Relaxed structures from a DFT study of these cases:
- Al vacancy in Ni2Al3 (P-3m1)
- interstitial Ni in Ni2Al3 (P-3m1)
- interstitial Al in Ni2Al3 (P-3m1)
- Ni on Al's site in Ni2Al3 (P-3m1)
- Ni vacancy in Ni2Al3 (P-3m1)
- Al on Ni's site in Ni2Al3 (P-3m1)

They can include metastable forms and reference structures, such as a clean host or a free molecule. Learned potentials proposed many of the starting structures, and made any amorphous part.

A periodic cell (Al109Ni72), relaxed in r2SCAN:
181
Lattice="0 0 14.5981 0 13.878 4.866 -12.0187 6.939 -4.866" pbc="T T T"
Al -7.981 4.608 -3.17
Al -9.881 5.705 -1.683
Ni -10.089 8.053 -0.756
Ni -2.017 1.164 -0.729
Ni -7.994 4.615 -0.703
Ni -4.005 4.625 -0.712
Ni -6.01 8.097 -0.71
Ni -8.011 11.564 -0.71
Ni -10.016 15.036 -0.712
Al -6.009 3.47 0
Al -8.013 6.948 0.01
Al -4.006 6.939 0
Al -10.008 10.403 0.01
Al -6.004 10.412 0.004
Al -8.013 13.878 0
Ni -4.025 2.324 0.703
Ni -10.002 5.775 0.729
Ni -6.011 5.783 0.712
Ni -8.01 9.253 0.713
Ni -10.016 12.72 0.712
Al -2.138 1.234 1.683
Al -8.007 4.623 1.72
Al -4.006 4.634 1.71
Al 0 4.662 1.696
Al -9.985 8.113 1.713
Al -6.007 8.091 1.712
Al -2.003 8.095 1.71
Al -8.015 11.569 1.712
Al -4.012 11.562 1.708
Al -10.009 15.031 1.71
Al -6.01 15.035 1.71
Al 0 0 2.433
Al -4.038 2.331 3.17
Al 0 2.469 3.183
Al -10.021 5.785 3.157
Al -6.009 5.782 3.156
Al -2.01 5.786 3.156
Al -4.004 9.248 3.154
Al -8.007 9.255 3.158
Al -10.016 12.722 3.156
Al -6.012 12.726 3.154
Al -8.012 16.183 3.156
Ni -1.929 1.114 4.11
Ni 0 11.549 4.137
Ni -8.014 4.627 4.156
Ni -4.008 4.625 4.156
Ni 0 4.647 4.163
Ni -10.013 8.097 4.155
Ni -6.008 8.096 4.153
Ni -2.003 8.097 4.155
Ni -8.012 11.566 4.153
Ni -4.008 11.564 4.153
Ni -10.017 15.034 4.156
Ni -6.008 15.034 4.155
Al -6.015 3.473 4.87
Al -2.01 3.464 4.876
Al -8.011 6.939 4.866
Al -4.006 6.939 4.866
Al 0 6.939 4.866
Al -10.015 10.41 4.866
Al -6.015 10.405 4.863
Al -2.01 10.414 4.856
Al -8.012 13.878 4.866
Al -4.005 13.869 4.856
Al -10.024 17.344 4.876
Al 0 0 5.133
Ni -4.008 2.314 5.579
Ni 0 2.329 5.595
Ni -10.013 5.781 5.577
Ni -6.008 5.782 5.579
Ni -2.003 5.781 5.578
Ni 0 9.231 5.569
Ni -8.014 9.251 5.576
Ni -4.008 9.253 5.576
Ni -10.015 12.723 5.579
Ni -6.009 12.72 5.576
Ni -1.929 12.764 5.622
Ni -8.014 16.192 5.578
Al 0 11.409 6.549
Al -2.034 1.174 6.579
Al -8.007 4.623 6.574
Al -4.004 4.63 6.578
Al 0 4.632 6.586
Al -10.021 8.093 6.575
Al -6.009 8.096 6.576
Al -2.01 8.092 6.576
Al -4.038 11.547 6.562
Al -8.012 11.565 6.576
Al -10.011 15.034 6.578
Al -6.016 15.031 6.576
Al -4.012 2.316 8.024
Al 0 2.307 8.023
Al -9.985 5.765 8.019
Al -6.007 5.787 8.02
Al -2.003 5.783 8.023
Al -4.006 9.244 8.022
Al 0 9.216 8.036
Al -8.007 9.255 8.012
Al -2.138 12.644 8.049
Al -10.011 12.722 8.02
Al -6.016 12.725 8.022
Al -8.012 16.191 8.023
Ni -2.005 1.158 9.021
Ni -8.01 4.625 9.019
Ni -4.007 4.627 9.019
Ni 0 4.625 9.022
Ni -10.002 8.103 9.003
Ni -6.011 8.095 9.021
Ni -2.001 8.095 9.022
Ni -8.014 11.564 9.021
Ni -4.025 11.554 9.029
Ni 0 11.65 8.976
Ni -10.015 15.033 9.019
Ni -6.009 15.036 9.022
Al 0 0 9.732
Al -6.004 3.466 9.729
Al -2.004 3.471 9.732
Al -8.013 6.93 9.722
Al -4.006 6.939 9.732
Al 0 6.933 9.736
Al -10.024 10.412 9.722
Al -6.009 10.409 9.732
Al -1.995 10.405 9.742
Al -8.012 13.878 9.732
Al -4.005 13.887 9.742
Al -10.015 17.346 9.732
Ni -4.005 2.312 10.442
Ni 0 2.316 10.443
Ni -6.01 5.781 10.442
Ni -2.003 5.784 10.445
Ni 0 9.249 10.445
Ni -7.994 9.263 10.435
Ni -4.005 9.253 10.444
Ni -10.017 12.722 10.442
Ni -6.008 12.722 10.444
Ni -8.012 16.19 10.445
Ni -10.089 5.825 10.488
Ni -2.017 12.714 10.461
Al -1.998 1.154 11.441
Al -4.006 4.626 11.442
Al 0 4.633 11.44
Al -6.003 8.092 11.442
Al -2.008 8.095 11.444
Al -9.881 8.173 11.415
Al 0 11.529 11.445
Al -8.012 11.573 11.442
Al -10.016 15.034 11.442
Al -6.012 15.03 11.444
Al -4.011 11.562 11.452
Al -4.011 2.316 12.878
Al 0 2.349 12.885
Al -6.003 5.786 12.888
Al -2.008 5.783 12.886
Al 0 9.245 12.89
Al -7.981 9.27 12.902
Al -4.006 9.252 12.889
Al -10.009 12.725 12.888
Al -6.01 12.721 12.889
Al -1.998 12.724 12.889
Al -8.015 16.187 12.886
Ni 0 4.629 13.885
Ni -2.003 8.094 13.885
Ni -4.005 11.566 13.888
Ni 0 11.562 13.887
Ni -6.011 15.035 13.885
Al 0 0 14.331
Al -1.995 3.473 14.588
Al 0 6.945 14.595
Al -2.004 10.407 14.598
Al -4.007 13.878 14.598
Al -10.008 17.353 14.588
Ni -2.001 5.783 15.308
Ni -4.007 9.251 15.311
Ni 0 9.253 15.308
Ni -6.011 12.721 15.311
Ni -2.005 12.72 15.309
Ni -8.011 16.192 15.308
Ni 0 2.228 15.354
Al 0 11.571 16.307
Al 0 9.246 17.744
Al -2.034 12.704 17.751

A periodic cell (Al108Ni73), relaxed in r2SCAN:
181
Lattice="0 0 14.5981 0 13.878 4.866 -12.0187 6.939 -4.866" pbc="T T T"
Al -8.008 4.623 -3.159
Al -9.963 8.126 -3.174
Al -9.963 5.752 -1.692
Ni -2.013 1.162 -0.728
Ni -8.01 4.624 -0.71
Ni -4.007 4.624 -0.711
Ni -10.05 8.076 -0.727
Ni -6.009 8.098 -0.709
Ni -8.01 11.564 -0.709
Ni -10.017 15.035 -0.711
Al -6.009 3.47 0
Al -8.013 6.943 0.001
Al -4.007 6.939 0
Al -10.013 10.407 0.001
Al -8.013 13.878 0
Ni -4.009 2.315 0.71
Ni -10.006 5.777 0.728
Ni -6.011 5.781 0.711
Ni -8.013 9.252 0.712
Ni -10.017 12.721 0.711
Al -2.055 1.187 1.692
Al -8.007 4.623 1.716
Al -4.006 4.629 1.712
Al 0 4.631 1.707
Al -10.007 8.1 1.714
Al -6.01 8.092 1.711
Al -2.004 8.095 1.71
Al -8.016 11.566 1.711
Al -4.006 11.565 1.711
Al -10.013 15.033 1.712
Al -6.01 15.034 1.71
Ni 0 0 2.433
Al -4.011 2.316 3.159
Al 0 2.373 3.174
Al -10.016 5.783 3.159
Al -6.009 5.783 3.156
Al -2.005 5.784 3.154
Al -8.013 9.252 3.155
Al -4.003 9.251 3.155
Al -10.015 12.722 3.156
Al -6.009 12.725 3.155
Al -8.013 16.188 3.154
Ni -1.969 1.137 4.139
Ni 0 11.554 4.138
Ni -8.013 4.626 4.156
Ni -4.008 4.625 4.157
Ni 0 4.629 4.156
Ni -10.015 8.096 4.154
Ni -6.008 8.098 4.153
Ni -2.001 8.096 4.155
Ni -8.01 11.565 4.153
Ni -4.006 11.565 4.154
Ni -10.018 15.033 4.157
Ni -6.008 15.036 4.155
Al -6.011 3.47 4.863
Al -2.006 3.468 4.867
Al -8.01 6.939 4.866
Al -4.006 6.939 4.866
Al 0 6.939 4.866
Al -10.014 10.411 4.866
Al -6.011 10.408 4.869
Al -2.006 10.41 4.865
Al -8.012 13.879 4.866
Al -4.006 13.874 4.865
Al -10.019 17.346 4.867
Al 0 0 4.968
Ni -4.006 2.313 5.578
Ni 0 2.324 5.594
Ni -10.015 5.782 5.578
Ni -6.008 5.78 5.579
Ni -2.001 5.782 5.577
Ni 0 9.249 5.576
Ni -8.013 9.252 5.576
Ni -4.008 9.253 5.576
Ni -10.017 12.724 5.579
Ni -6.01 12.719 5.576
Ni -1.969 12.741 5.593
Ni -8.012 16.193 5.577
Al -2.012 1.161 6.58
Al -8.013 4.626 6.577
Al -4.003 4.627 6.577
Al 0 4.632 6.582
Al -10.016 8.095 6.573
Al -6.009 8.095 6.576
Al -2.005 8.094 6.578
Al 0 11.505 6.558
Al -8.013 11.566 6.576
Al -4.011 11.562 6.573
Al -10.013 15.037 6.577
Al -6.012 15.033 6.578
Al -4.006 2.313 8.021
Al 0 2.313 8.025
Al -10.007 5.778 8.018
Al -6.01 5.786 8.021
Al -2.004 5.783 8.022
Al -4.006 9.249 8.02
Al 0 9.247 8.025
Al -8.007 9.255 8.016
Al -10.013 12.719 8.021
Al -6.012 12.723 8.02
Al -2.055 12.691 8.04
Al -8.013 16.19 8.022
Ni -2.004 1.157 9.02
Ni -8.013 4.626 9.02
Ni -4.009 4.626 9.019
Ni 0 4.626 9.022
Ni -10.006 8.101 9.004
Ni -6.011 8.097 9.021
Ni -2.001 8.094 9.023
Ni -8.012 11.563 9.021
Ni -4.009 11.563 9.022
Ni 0 11.604 9.005
Ni -10.017 15.032 9.019
Ni -6.01 15.037 9.023
Al 0 0 9.732
Al -6.008 3.469 9.735
Al -2.004 3.472 9.732
Al -8.013 6.935 9.731
Al -4.007 6.94 9.732
Al 0 6.937 9.729
Al -10.019 10.41 9.731
Al -6.009 10.409 9.732
Al -2 10.407 9.733
Al -8.012 13.878 9.732
Al -4.006 13.882 9.733
Al -10.014 17.345 9.732
Ni -4.006 2.313 10.442
Ni 0 2.314 10.444
Ni -6.009 5.78 10.442
Ni -2.002 5.785 10.446
Ni -8.01 9.254 10.443
Ni -4.007 9.254 10.443
Ni 0 9.252 10.444
Ni -10.018 12.723 10.442
Ni -6.008 12.72 10.443
Ni -8.01 16.191 10.446
Ni -10.05 5.802 10.459
Ni -2.013 12.716 10.46
Al -2.003 1.156 11.439
Al -4.006 4.627 11.442
Al 0 4.626 11.443
Al -6.007 8.094 11.444
Al -2.006 8.098 11.443
Al -8.013 11.568 11.444
Al -4.011 11.562 11.448
Al 0 11.555 11.446
Al -10.015 15.034 11.442
Al -6.009 15.031 11.443
Al -4.011 2.316 12.882
Al 0 2.323 12.884
Al -6.007 5.784 12.886
Al -2.006 5.78 12.887
Al -8.008 9.255 12.891
Al -4.006 9.251 12.888
Al 0 9.252 12.887
Al -10.013 12.723 12.886
Al -6.01 12.722 12.888
Al -2.003 12.722 12.891
Al -8.016 16.19 12.887
Ni 0 4.626 13.887
Ni -2.002 8.093 13.885
Ni -4.006 11.565 13.889
Ni 0 11.564 13.886
Ni -6.011 15.037 13.885
Al 0 0 14.497
Al -2 3.471 14.597
Al 0 6.941 14.601
Al -6.008 10.409 14.595
Al -2.004 10.406 14.598
Al -4.009 13.878 14.598
Al -10.013 17.349 14.597
Ni 0 2.274 15.325
Ni -2.001 5.784 15.308
Ni -4.009 9.252 15.312
Ni 0 9.252 15.308
Ni -6.011 12.719 15.312
Ni -2.004 12.721 15.31
Ni -8.01 16.192 15.308
Al 0 11.565 16.305
Al 0 9.246 17.748
Al -2.012 12.717 17.75

A periodic cell (Al107Ni72), relaxed in r2SCAN:
179
Lattice="0 0 14.5981 0 13.878 4.866 -12.0187 6.939 -4.866" pbc="T T T"
Al -8.034 4.638 -3.161
Al -10.05 8.076 -3.165
Al -10.02 5.785 -1.71
Ni -1.97 1.137 -0.713
Ni -8.014 4.627 -0.712
Ni -4 4.615 -0.711
Ni -10.018 8.094 -0.707
Ni -6.008 8.094 -0.71
Ni -8.013 11.567 -0.71
Ni -10.022 15.045 -0.711
Al -1.992 3.45 0
Al -6.008 3.469 -0.005
Al -8.011 6.938 0.001
Al -4.002 6.932 0
Al -10.015 10.41 0.001
Al -6.009 10.409 0
Al -8.016 13.885 0
Al -10.027 17.367 0
Ni -4.01 2.315 0.718
Ni -10.015 5.782 0.712
Ni -6.006 5.779 0.711
Ni -8.011 9.253 0.712
Ni -10.017 12.726 0.711
Al -1.969 1.137 1.701
Al -8.01 4.625 1.711
Al -4 4.621 1.712
Al 0 4.601 1.705
Al -10.013 8.097 1.713
Al -6.006 8.095 1.712
Al -2 8.094 1.712
Al -8.011 11.568 1.712
Al -3.993 11.573 1.713
Al -10.017 15.042 1.712
Al -6.009 15.038 1.712
Al -3.993 2.305 3.153
Al 0 2.308 3.156
Al -10.013 5.781 3.153
Al -6.006 5.783 3.154
Al -2 5.784 3.154
Al -8.01 9.253 3.155
Al -4 9.257 3.154
Al -10.014 12.725 3.154
Al -6.002 12.724 3.154
Al -8.01 16.193 3.154
Ni -4.01 11.563 4.148
Ni -2 1.155 4.159
Ni -8.011 4.625 4.154
Ni -4.005 4.628 4.156
Ni 0 4.624 4.154
Ni -10.015 8.096 4.154
Ni -6.006 8.099 4.155
Ni -1.996 8.106 4.155
Ni -8.008 11.566 4.155
Ni 0 11.604 4.153
Ni -10.013 15.034 4.156
Ni -5.997 15.035 4.155
Al 0 0 4.88
Al -6.009 3.47 4.866
Al -2.003 3.471 4.867
Al -8.011 6.94 4.865
Al -4.002 6.946 4.866
Al 0 6.941 4.861
Al -10.014 10.409 4.865
Al -6.008 10.409 4.871
Al -1.992 10.428 4.866
Al -8.004 13.878 4.866
Al -3.983 13.878 4.866
Al -10.014 17.347 4.867
Ni -4.007 2.314 5.578
Ni 0 2.314 5.578
Ni -10.018 5.784 5.573
Ni -6.008 5.784 5.576
Ni -2.002 5.787 5.577
Ni 0 9.248 5.584
Ni -8.014 9.251 5.578
Ni -4 9.263 5.577
Ni -10.013 12.722 5.576
Ni -5.997 12.721 5.577
Ni -1.97 12.741 5.579
Ni -8.008 16.19 5.577
Al -2.005 1.158 6.58
Al -8.026 4.634 6.579
Al -4.008 4.629 6.578
Al 0 4.629 6.577
Al -10.02 8.093 6.576
Al -6.01 8.099 6.578
Al -2.002 8.103 6.578
Al -8.01 11.563 6.578
Al -3.985 11.577 6.571
Al 0 11.604 6.567
Al -10.014 15.031 6.578
Al -6.002 15.032 6.578
Al -4.008 2.314 8.021
Al 0 2.316 8.019
Al -10.05 5.802 8.031
Al -6.017 5.785 8.02
Al -2.005 5.786 8.02
Al -8.034 9.24 8.027
Al -4.009 9.254 8.02
Al 0 9.267 8.019
Al -10.017 12.714 8.02
Al -6.009 12.718 8.02
Al -1.999 12.724 8.022
Al -8.011 16.188 8.02
Ni -2.004 1.157 9.02
Ni -8.009 4.624 9.014
Ni -4.011 4.627 9.021
Ni 0 4.627 9.02
Ni -10.049 8.076 9.019
Ni -6.022 8.096 9.021
Ni -2.005 8.095 9.022
Ni -8.018 11.554 9.021
Ni -4.005 11.566 9.02
Ni 0 11.568 9.025
Ni -10.017 15.03 9.021
Ni -6.011 15.033 9.022
Al 0 0 9.718
Al -6.011 3.47 9.737
Al -2.004 3.47 9.731
Al -8.035 6.939 9.732
Al -4.014 6.939 9.732
Al 0 6.939 9.732
Al -10.027 10.389 9.732
Al -6.011 10.408 9.727
Al -2.004 10.408 9.733
Al -8.016 13.871 9.732
Al -4.008 13.877 9.733
Al -10.015 17.346 9.731
Ni -4.005 2.312 10.444
Ni 0 2.31 10.439
Ni -10.049 5.802 10.445
Ni -6.022 5.782 10.443
Ni -2.005 5.783 10.442
Ni -4.011 9.251 10.443
Ni 0 9.251 10.444
Ni -10.022 12.711 10.443
Ni -6.012 12.718 10.443
Ni -2.004 12.721 10.445
Ni -8.013 16.189 10.442
Ni -8.009 9.254 10.45
Al -1.999 1.154 11.442
Al -4.009 4.624 11.444
Al 0 4.611 11.445
Al -6.017 8.093 11.444
Al -2.005 8.092 11.444
Al -8.019 11.56 11.444
Al -4.008 11.564 11.443
Al 0 11.562 11.446
Al -10.019 15.033 11.444
Al -6.013 15.034 11.444
Al -3.985 2.301 12.893
Al 0 2.274 12.897
Al -6.01 5.779 12.886
Al -2.002 5.775 12.886
Al -8.026 9.244 12.885
Al -4.008 9.249 12.886
Al 0 9.249 12.887
Al -10.019 12.723 12.886
Al -6.013 12.722 12.886
Al -2.005 12.72 12.885
Al -8.019 16.196 12.886
Ni 0 4.63 13.88
Ni -2.002 8.091 13.887
Ni -4.007 11.564 13.886
Ni 0 11.564 13.886
Ni -6.012 15.038 13.887
Al 0 6.937 14.603
Al -2.003 10.407 14.597
Al -4.008 13.879 14.597
Ni 0 2.274 15.311
Ni -1.996 5.772 15.309
Ni -4.005 9.25 15.308
Ni 0 9.254 15.31
Ni -6.011 12.723 15.308
Ni -2 12.723 15.305
Ni -8.018 16.202 15.309
Al 0 11.57 16.308
Al 0 9.277 17.759
Al -1.969 12.741 17.763

A periodic cell (Al107Ni72), relaxed in r2SCAN:
179
Lattice="0 0 14.5981 0 13.878 4.866 -12.0187 6.939 -4.866" pbc="T T T"
Al -10.161 8.18 -3.093
Al -10.005 5.808 -1.719
Ni -8.011 4.627 -0.711
Ni -4.005 4.625 -0.712
Ni -9.962 8.065 -0.682
Ni -6.009 8.094 -0.711
Ni -8.019 11.561 -0.71
Ni -10.017 15.036 -0.711
Al -10.055 10.385 -0.106
Al -6.006 3.467 0.002
Al -8.002 6.933 0.025
Al -4.002 6.937 0.002
Al -6.016 10.408 -0.004
Al -8.016 13.873 -0.004
Al -10.015 17.352 0.002
Ni -3.997 2.315 0.713
Ni -6.001 5.778 0.714
Ni -8.016 9.258 0.711
Ni -10.012 12.715 0.711
Al -3.998 4.621 1.717
Al -10.029 8.104 1.707
Al -6.009 8.098 1.712
Al -2.005 8.092 1.713
Al -8.025 11.558 1.707
Al -4.009 11.567 1.711
Al -10.013 15.034 1.712
Al -6.009 15.032 1.711
Al -8.016 18.504 1.713
Al -1.857 1.241 1.773
Al 0 4.458 1.773
Al -1.975 5.779 3.147
Al -10.015 5.784 3.152
Al -6.005 5.78 3.154
Al -8.014 9.251 3.152
Al -4.005 9.254 3.156
Al -10.017 12.721 3.152
Al -6.011 12.721 3.155
Al -8.01 16.191 3.156
Ni -10.016 8.096 4.149
Ni -3.999 4.622 4.156
Ni 0 4.688 4.185
Ni -6.007 8.096 4.154
Ni -2.002 8.097 4.155
Ni -8.014 11.564 4.156
Ni -4.008 11.568 4.157
Ni 0 11.566 4.154
Ni -10.014 15.037 4.154
Ni -6.008 15.031 4.157
Ni -2.006 15.033 4.16
Al 0 0.046 4.76
Al -1.963 3.446 4.76
Al -6.003 3.469 4.862
Al -8.012 6.938 4.86
Al -4.002 6.934 4.862
Al 0 6.951 4.891
Al -10.016 10.408 4.865
Al -6.009 10.409 4.867
Al -2.004 10.413 4.868
Al -8.012 13.878 4.867
Al -3.995 13.885 4.902
Al -10.018 17.353 4.862
Ni -4.002 2.319 5.577
Ni 0 2.313 5.559
Ni -10.015 5.783 5.578
Ni -6.009 5.782 5.577
Ni -2.007 5.776 5.577
Ni -8.012 9.251 5.578
Ni -4.006 9.251 5.578
Ni 0 9.261 5.58
Ni -10.016 12.722 5.578
Ni -6.008 12.722 5.578
Ni -1.997 12.728 5.579
Ni -8.014 16.192 5.578
Ni -10.023 19.661 5.577
Al -1.989 1.165 6.573
Al -8.01 4.628 6.577
Al -3.994 4.619 6.573
Al 0 4.61 6.573
Al -10.01 8.093 6.572
Al -6.01 8.093 6.577
Al -2.006 8.095 6.578
Al -8.014 11.564 6.579
Al -4.002 11.565 6.579
Al 0 11.574 6.583
Al -10.018 15.036 6.577
Al -6.007 15.038 6.579
Al -8.015 18.502 6.578
Al -4.005 2.312 8.018
Al 0 2.313 8.01
Al -10.011 5.785 8.024
Al -6.008 5.782 8.021
Al -2.001 5.782 8.018
Al -8.012 9.246 8.024
Al -4.009 9.252 8.022
Al 0 9.257 8.02
Al -10.021 12.724 8.024
Al -6.011 12.721 8.022
Al -2.014 12.747 8.013
Al -8.013 16.189 8.022
Al -3.989 16.169 8.013
Ni -2.002 1.157 9.015
Ni -8.011 4.629 9.023
Ni -4.005 4.625 9.022
Ni 0 4.625 9.015
Ni -10.013 8.094 9.026
Ni -6.011 8.092 9.023
Ni -2.005 8.098 9.02
Ni -8.014 11.564 9.02
Ni -4.008 11.566 9.021
Ni 0 11.573 9.022
Ni -10.019 15.035 9.023
Ni -6.01 15.033 9.021
Ni -8.011 18.502 9.02
Ni -2.057 15.004 9.051
Al 0 0.001 9.732
Al -6.009 3.47 9.733
Al -2.002 3.469 9.732
Al -4.007 6.939 9.733
Al 0 6.94 9.726
Al -10.015 10.409 9.727
Al -6.013 10.406 9.734
Al -2.001 10.414 9.729
Al -8.017 13.876 9.734
Al -10.016 17.347 9.733
Al -8.024 6.946 9.768
Al -4.017 13.872 9.757
Ni -4.007 2.312 10.444
Ni 0 2.313 10.432
Ni -10.022 5.789 10.445
Ni -6.011 5.783 10.444
Ni -2.002 5.783 10.444
Ni -8.021 9.254 10.445
Ni -4.005 9.253 10.444
Ni 0 9.252 10.443
Ni -10.018 12.713 10.445
Ni -6.017 12.717 10.446
Ni -1.996 12.722 10.443
Ni -8.011 16.191 10.444
Al -4.005 4.625 11.445
Al 0 4.632 11.438
Al -6.011 8.099 11.445
Al -2.001 8.097 11.443
Al -8.02 11.56 11.449
Al -4.004 11.563 11.444
Al 0 11.579 11.439
Al -10.013 15.031 11.445
Al -6.01 15.037 11.444
Al 0 2.313 12.843
Al -6.008 5.782 12.888
Al -1.998 5.785 12.89
Al -8.029 9.23 12.879
Al -4.005 9.25 12.888
Al 0 9.254 12.887
Al -10.043 12.718 12.879
Al -6.014 12.719 12.887
Al -2.004 12.723 12.885
Al -8.014 16.193 12.888
Ni 0 4.629 13.893
Ni -2 8.096 13.889
Ni -4.007 11.563 13.886
Ni 0 11.566 13.888
Ni -6.012 15.035 13.886
Al 0 0 14.593
Al -2.003 3.47 14.593
Al 0 6.925 14.634
Al -2.003 10.408 14.6
Al -4.007 13.878 14.592
Ni 0 2.313 15.178
Ni -2.001 5.774 15.311
Ni -4.008 9.252 15.31
Ni 0 9.25 15.31
Ni -6.009 12.721 15.309
Ni -2.004 12.722 15.31
Ni -8.013 16.19 15.31
Al 0 11.566 16.311
Al -2.008 15.032 16.304
Al 0 9.253 17.754
Al -2.008 12.724 17.756
Al -4.006 16.185 17.756

A periodic cell (Al108Ni71), relaxed in r2SCAN:
179
Lattice="0 0 14.5981 0 13.878 4.866 -12.0187 6.939 -4.866" pbc="T T T"
Al -8.014 4.633 -3.157
Al -9.969 8.068 -3.154
Ni -8.008 4.624 -0.711
Ni -4.001 4.623 -0.712
Ni -10.024 8.101 -0.726
Ni -6.006 8.093 -0.711
Ni -8.013 11.565 -0.713
Ni -10.016 15.039 -0.711
Al -6 3.468 0.005
Al -8.015 6.94 -0.01
Al -4 6.932 0.005
Al -10.015 10.409 0.008
Al -6.007 10.408 0.002
Al -8.012 13.881 0.002
Al -10.019 17.356 0.005
Ni -3.978 2.315 0.711
Ni -10.016 5.784 0.71
Ni -6.011 5.783 0.711
Ni -8.014 9.252 0.71
Ni -10.017 12.72 0.71
Al -8.011 4.627 1.711
Al -4.001 4.623 1.706
Al 0 4.68 1.712
Al -10.016 8.096 1.709
Al -6.01 8.094 1.711
Al -1.998 8.091 1.709
Al -8.012 11.565 1.712
Al -4.009 11.562 1.71
Al -10.017 15.035 1.711
Al -6.013 15.034 1.71
Al -4.018 2.321 3.158
Al 0 2.313 3.173
Al -10.016 5.784 3.155
Al -6.008 5.782 3.154
Al -2.015 5.789 3.158
Al -4.004 9.25 3.154
Al -8.014 9.251 3.155
Al -10.017 12.72 3.155
Al -6.012 12.72 3.154
Al -8.013 16.194 3.154
Al -10.016 19.647 3.158
Ni -1.994 1.162 4.14
Ni 0 4.616 4.14
Ni -8.013 4.627 4.154
Ni -4.006 4.626 4.153
Ni -10.014 8.095 4.157
Ni -6.01 8.096 4.154
Ni -2.003 8.1 4.155
Ni -8.012 11.565 4.154
Ni -4.007 11.562 4.154
Ni 0 11.571 4.154
Ni -10.016 15.034 4.154
Ni -6.012 15.036 4.154
Ni -2.023 15.023 4.155
Al 0 0 4.874
Al -2.003 3.47 4.874
Al -8.012 6.939 4.869
Al -4.007 6.942 4.868
Al 0 6.936 4.857
Al -10.017 10.408 4.868
Al -6.01 10.407 4.867
Al -2 10.417 4.871
Al -8.014 13.878 4.867
Al -4.02 13.87 4.859
Al -10.014 17.346 4.868
Ni -4.005 2.313 5.576
Ni 0 2.313 5.59
Ni -10.016 5.785 5.577
Ni -6.008 5.782 5.577
Ni -2.002 5.781 5.576
Ni -8.015 9.251 5.577
Ni -4.004 9.255 5.578
Ni 0 9.25 5.577
Ni -10.018 12.72 5.577
Ni -6.014 12.719 5.576
Ni -1.987 12.745 5.577
Ni -8.009 16.192 5.578
Al -2.003 1.157 6.575
Al -4.006 4.626 6.578
Al 0 4.626 6.575
Al -10.031 8.104 6.585
Al -6.005 8.095 6.576
Al -2.002 8.096 6.577
Al -8.017 11.563 6.578
Al -4.004 11.572 6.575
Al 0 11.571 6.572
Al -10.014 15.038 6.576
Al -6.003 15.033 6.575
Al -2.05 15.007 6.578
Al -4.005 2.312 8.021
Al 0 2.313 8.026
Al -6.007 5.781 8.02
Al -2.002 5.781 8.021
Al -8.006 9.25 8.017
Al -4.006 9.255 8.02
Al 0 9.254 8.02
Al -10.014 12.728 8.017
Al -6.013 12.719 8.02
Al -2.002 12.708 8.024
Al -8.009 16.19 8.02
Ni -4.006 4.626 9.02
Ni 0 4.628 9.023
Ni -9.996 8.084 9.021
Ni -6.007 8.097 9.02
Ni -2.003 8.095 9.02
Ni -8.018 11.562 9.02
Ni -4.011 11.563 9.021
Ni 0 11.565 9.019
Ni -10.013 15.036 9.02
Ni -6.013 15.032 9.021
Al 0 0.001 9.734
Al -6.009 3.468 9.733
Al -2.002 3.469 9.734
Al -7.998 6.931 9.725
Al -4.004 6.939 9.733
Al 0 6.94 9.735
Al -10.06 10.383 9.69
Al -6.018 10.407 9.737
Al -2.005 10.407 9.734
Al -8.018 13.871 9.737
Al -4.004 13.879 9.723
Al -10.014 17.349 9.733
Al -6.012 17.347 9.734
Ni -4.004 2.312 10.444
Ni -10.032 5.806 10.443
Ni -6.004 5.78 10.442
Ni -2.001 5.781 10.444
Ni -8.041 9.254 10.443
Ni -4.01 9.253 10.444
Ni 0 9.254 10.444
Ni -10.028 12.696 10.443
Ni -6.008 12.722 10.443
Ni -2.003 12.723 10.442
Ni -8.014 16.187 10.444
Ni 0 2.313 10.451
Al -4.002 4.624 11.444
Al -6.016 8.094 11.441
Al -2.005 8.099 11.442
Al -8.018 11.562 11.438
Al -4.007 11.566 11.443
Al 0 11.565 11.444
Al -10.02 15.03 11.441
Al -6.009 15.033 11.443
Al -8.01 18.501 11.442
Al -1.988 1.165 11.451
Al 0 4.608 11.451
Al -6.006 5.78 12.886
Al -2.005 5.789 12.883
Al -8.001 9.26 12.89
Al -4.009 9.251 12.886
Al 0 9.255 12.886
Al -10.003 12.728 12.89
Al -6.011 12.721 12.886
Al -2.003 12.723 12.887
Al -8.015 16.189 12.886
Al -10.011 19.656 12.883
Al 0 2.313 12.967
Ni 0 4.649 13.887
Ni -2.006 8.097 13.886
Ni -4.006 11.566 13.886
Ni 0 11.565 13.886
Ni -6.008 15.035 13.886
Ni -2.005 15.034 13.889
Ni -8.012 18.501 13.886
Al 0 0.051 14.556
Al -1.959 3.444 14.556
Al 0 6.955 14.591
Al -2.004 10.41 14.599
Al -4.007 13.878 14.601
Ni -1.991 5.757 15.309
Ni -4.005 9.248 15.31
Ni 0 9.258 15.309
Ni -6.011 12.721 15.31
Ni -2.003 12.724 15.31
Ni -8.015 16.194 15.31
Al 0 11.57 16.31
Al -2.008 12.717 17.75
Al -4.013 16.189 17.75
Al 0 9.256 17.752
